Relaxed crystal structures

BaSbBr (Pnma), relaxed in r2SCAN+rVV10:
{"group": "Pnma", "cell": {"a": 19.982, "b": 4.437, "c": 4.575}, "sites": [["Sb", "4c", 0.002, 0.25, 0.2094], ["Ba", "4c", 0.1392, 0.25, 0.7234], ["Br", "4c", 0.3091, 0.25, 0.725]]}

ZrBrCl (Pnma), relaxed in r2SCAN+rVV10:
{"group": "Pnma", "cell": {"a": 13.579, "b": 3.464, "c": 5.981}, "sites": [["Zr", "4c", 0.2499, 0.25, 0.0673], ["Cl", "4c", 0.1266, 0.25, 0.4005], ["Br", "4c", 0.3877, 0.25, 0.401]]}

ZrI2 (Pnma), relaxed in r2SCAN+rVV10:
{"group": "Pnma", "cell": {"a": 6.853, "b": 3.755, "c": 15.06}, "sites": [["Zr", "4c", 0.1868, 0.25, 0.0033], ["I", "4c", 0.9184, 0.25, 0.8536], ["I", "4c", 0.5792, 0.25, 0.1083]]}

ZrCl2 (Pnma), relaxed in r2SCAN+rVV10:
{"group": "Pnma", "cell": {"a": 6.173, "b": 3.319, "c": 13.136}, "sites": [["Zr", "4c", 0.201, 0.25, 0.0036], ["Cl", "4c", 0.9215, 0.25, 0.8544], ["Cl", "4c", 0.5741, 0.25, 0.1117]]}

HfCl2 (Pnma), relaxed in r2SCAN+rVV10:
{"group": "Pnma", "cell": {"a": 6.088, "b": 3.253, "c": 13.211}, "sites": [["Hf", "4c", 0.1988, 0.25, 0.004], ["Cl", "4c", 0.9213, 0.25, 0.8533], ["Cl", "4c", 0.572, 0.25, 0.1102]]}

ZrBrCl (Pnma), no spin, relaxed in r2SCAN+rVV10:
{"group": "Pnma", "cell": {"a": 6.331, "b": 3.399, "c": 13.567}, "sites": [["Zr", "4c", 0.1954, 0.25, 0.0034], ["Cl", "4c", 0.9209, 0.25, 0.8598], ["Br", "4c", 0.575, 0.25, 0.1177]]}

ZrBrCl (Pnma), relaxed in r2SCAN+rVV10:
{"group": "Pnma", "cell": {"a": 6.259, "b": 3.406, "c": 13.558}, "sites": [["Zr", "4c", 0.201, 0.25, 0.0035], ["Br", "4c", 0.9206, 0.25, 0.8482], ["Cl", "4c", 0.575, 0.25, 0.1053]]}
